Relaxed structures: P63mc CdS(10-10) on P-421m BaS3(101)

2 cells of CdS(10-10) on 1 of BaS3(101), with [0001] along [010]; the film is strained by +1.6% and −3.2% in the plane and +1.1% along its normal. The learned potential PET-MAD placed the film on the substrate, for up to three pairs of terminations. DFT then relaxed up to 6 Å on each side of the interface, with the rest of the substrate held and the rest of the film rigid, and the same atoms of each slab alone.

The interface (12 Ba, 24 Cd and 60 S atoms), relaxed in r2SCAN+rVV10:
96
Lattice="6.8689 0 0 0 8.0323 0 0 0 56" pbc="T T F"
S 4.629 2.552 7.002
Ba 3.442 7.825 7.836
S 2.286 4.747 8.27
S 0.056 7.42 8.302
S 3.501 3.094 8.648
S 5.658 5.816 8.58
Ba 6.809 2.901 9.329
S 1.192 7.954 9.963
S 4.672 0.553 10.655
Ba 3.422 5.653 11.181
S 2.189 2.691 11.889
S 6.86 5.264 11.915
S 3.411 1.046 12.231
S 5.638 3.614 12.24
Ba 0 0.601 12.959
S 1.231 5.719 13.516
S 4.665 6.453 14.183
Ba 3.434 3.538 14.74
S 2.204 0.525 15.459
S 0 3.091 15.478
S 5.638 1.456 15.801
S 3.434 6.923 15.781
Ba 0 6.475 16.52
S 1.231 3.561 17.077
S 4.665 4.294 17.744
Ba 3.434 1.38 18.3
S 0 0.932 19.039
S 2.204 6.399 19.02
S 3.434 4.765 19.342
S 5.638 7.33 19.361
Ba 0 4.317 20.081
S 1.231 1.403 20.637
S 4.665 2.136 21.305
Ba 3.434 7.254 21.861
S 2.193 4.257 22.568
S 0.015 6.84 22.614
S 3.409 2.612 22.889
S 5.651 5.185 22.894
Ba 0.014 2.148 23.642
S 1.257 7.287 24.225
S 4.631 7.975 24.871
Ba 3.468 4.94 25.421
S 0.073 4.684 25.95
S 5.73 3.07 26.348
S 3.477 0.073 26.576
S 2.35 1.836 26.774
Ba 6.711 7.862 27.227
S 1.309 5.026 27.601
S 5.124 5.8 29.269
S 5.272 1.664 29.441
Cd 2.802 1.921 29.379
Cd 2.752 5.798 29.902
Cd 6.041 3.786 30.496
S 1.615 7.907 30.565
S 1.718 3.716 30.787
Cd 5.878 7.698 30.803
S 5.164 3.753 32.966
Cd 2.448 7.787 32.998
Cd 2.646 3.742 33.14
S 5 7.749 33.123
S 1.646 1.746 34.308
Cd 5.968 1.734 34.287
S 1.646 5.763 34.308
Cd 5.968 5.751 34.287
Cd 2.533 1.738 36.683
S 5.082 1.743 36.661
Cd 2.533 5.755 36.683
S 5.082 5.759 36.661
Cd 5.968 3.743 37.921
S 1.646 3.755 37.942
S 1.646 7.771 37.942
Cd 5.968 7.759 37.921
Cd 2.533 3.746 40.317
S 5.082 3.751 40.295
Cd 2.533 7.763 40.317
S 5.082 7.767 40.295
S 1.646 1.746 41.576
Cd 5.968 1.734 41.555
S 1.646 5.763 41.576
Cd 5.968 5.751 41.555
S 5.082 1.743 43.93
S 5.082 5.759 43.93
Cd 2.533 1.738 43.951
Cd 2.533 5.755 43.951
Cd 6.031 3.749 45.114
Cd 6.031 7.765 45.114
S 1.697 3.749 45.248
S 1.697 7.765 45.248
S 5.171 3.751 47.517
S 5.171 7.767 47.517
Cd 2.584 3.75 47.687
Cd 2.584 7.766 47.687
Cd 6.48 1.742 48.199
Cd 6.48 5.758 48.199
S 1.876 1.742 48.991
S 1.876 5.758 48.991

The strained slab of P63mc CdS(10-10) alone (24 Cd and 24 S atoms), relaxed in r2SCAN+rVV10:
48
Lattice="6.8689 0 0 0 8.0323 0 0 0 33.6" pbc="T T F"
S 5.295 1.744 6.927
S 5.295 5.759 6.928
Cd 3.032 1.738 7.725
Cd 3.033 5.754 7.725
Cd 6.011 3.752 8.226
Cd 6.011 7.769 8.226
S 1.728 3.748 8.407
S 1.728 7.764 8.406
S 5.131 3.738 10.676
S 5.131 7.754 10.675
Cd 2.598 3.747 10.809
Cd 2.598 7.764 10.808
S 1.645 1.74 11.99
Cd 5.966 1.728 11.969
Cd 5.966 5.744 11.969
S 1.645 5.756 11.99
S 5.08 1.736 14.343
S 5.08 5.752 14.343
Cd 2.531 1.732 14.365
Cd 2.531 5.748 14.365
S 1.645 3.748 15.624
Cd 5.966 3.736 15.603
S 1.645 7.764 15.624
Cd 5.966 7.752 15.603
Cd 2.531 3.74 17.999
S 5.08 3.744 17.977
Cd 2.531 7.756 17.999
S 5.08 7.76 17.977
Cd 5.966 1.728 19.237
Cd 5.966 5.744 19.237
S 1.645 1.74 19.258
S 1.645 5.756 19.258
Cd 2.531 1.732 21.633
S 5.08 1.736 21.612
Cd 2.531 5.748 21.633
S 5.08 5.752 21.612
Cd 6.029 3.743 22.796
Cd 6.029 7.759 22.796
S 1.696 3.742 22.93
S 1.696 7.758 22.93
S 5.169 3.744 25.199
S 5.169 7.761 25.199
Cd 2.582 3.743 25.369
Cd 2.582 7.76 25.369
Cd 6.479 1.735 25.881
Cd 6.479 5.752 25.881
S 1.874 1.735 26.673
S 1.874 5.751 26.673
